Relaxed structures: Pm-3m TmIn3(111) on Fm-3m Cu(111)

1 cell of TmIn3(111) on 7 of Cu(111), with [01-1] along [2-31]; the film is strained by +3.7% and +3.7% in the plane and −2.3% along its normal. The learned potential PET-MAD placed the film on the substrate, for up to three pairs of terminations. DFT then relaxed up to 6 Å on each side of the interface, with the rest of the substrate held and the rest of the film rigid, and the same atoms of each slab alone.

The interface (42 Cu, 15 In and 5 Tm atoms), relaxed in r2SCAN+rVV10:
62
Lattice="-1.262 6.5574 0 -5.0479 -4.3716 0 0 0 38.4" pbc="T T F"
Cu -5.047 -1.462 7.693
Cu -2.523 -1.462 7.693
Cu -3.785 0.724 7.693
Cu -1.261 0.724 7.693
Cu -5.047 2.91 7.693
Cu -2.523 2.91 7.693
Cu -1.261 5.095 7.693
Cu -5.048 -2.92 9.721
Cu -3.786 -0.734 9.721
Cu -1.262 -0.734 9.721
Cu -5.048 1.452 9.721
Cu -2.524 1.452 9.721
Cu -3.786 3.638 9.721
Cu -1.262 3.638 9.721
Cu -3.781 -2.184 11.753
Cu -5.043 0.002 11.753
Cu -2.519 0.002 11.753
Cu -6.305 2.188 11.753
Cu -3.781 2.188 11.753
Cu -1.257 2.188 11.753
Cu -2.519 4.374 11.753
Cu -2.536 -1.466 13.803
Cu -5.049 -1.438 13.802
Cu -3.765 0.725 13.802
Cu -1.261 0.736 13.802
Cu -5.037 2.917 13.801
Cu -2.52 2.918 13.833
Cu -1.26 5.098 13.802
Cu -5.036 -2.878 15.802
Cu -1.287 -0.746 15.804
Cu -5.007 1.435 15.804
Cu -3.776 -0.728 15.899
Cu -2.513 1.449 15.898
Cu -3.785 3.642 15.899
Cu -1.25 3.645 15.902
Cu -6.302 2.188 17.665
Cu -1.264 2.132 17.947
Cu -3.819 2.228 17.94
Cu -2.46 4.391 17.947
Cu -3.842 -2.194 17.979
Cu -2.474 -0.046 17.987
Cu -5.013 0.069 17.981
In -3.152 1.139 20.249
In -0.673 3.3 20.25
In -3.772 4.377 20.249
Tm -5.05 -4.343 20.251
In -4.417 -2.509 22.806
In -1.904 -0.338 22.796
In -5.046 0.749 22.798
Tm -2.526 2.949 22.813
Tm -3.785 -0.689 25.367
In -1.261 1.496 25.367
In -4.416 2.589 25.367
In -1.892 4.775 25.367
Tm -5.042 -4.331 27.936
In -2.542 -2.123 27.982
In -5.649 -1.046 27.98
In -3.162 1.101 27.98
Tm -2.524 2.955 30.472
In -4.399 -2.456 30.667
In -1.931 -0.327 30.666
In -5.006 0.732 30.662

The strained slab of Pm-3m TmIn3(111) alone (15 In and 5 Tm atoms), relaxed in r2SCAN+rVV10:
20
Lattice="-1.262 6.5574 0 -5.0479 -4.3716 0 0 0 24" pbc="T T F"
In -2.581 -2.136 6.701
In -5.634 -1.078 6.7
In -3.177 1.076 6.705
Tm -0.01 0.022 7.003
In -4.408 -2.472 9.41
In -1.947 -0.348 9.412
In -5.029 0.721 9.412
Tm -2.529 2.948 9.444
Tm -3.792 -0.694 12.001
In -1.268 1.492 12.001
In -4.423 2.585 12.001
In -1.899 4.77 12.001
Tm -5.05 -4.335 14.569
In -2.549 -2.127 14.616
In -5.657 -1.05 14.614
In -3.169 1.097 14.614
Tm -2.531 2.951 17.105
In -4.407 -2.46 17.3
In -1.938 -0.331 17.3
In -5.014 0.727 17.296
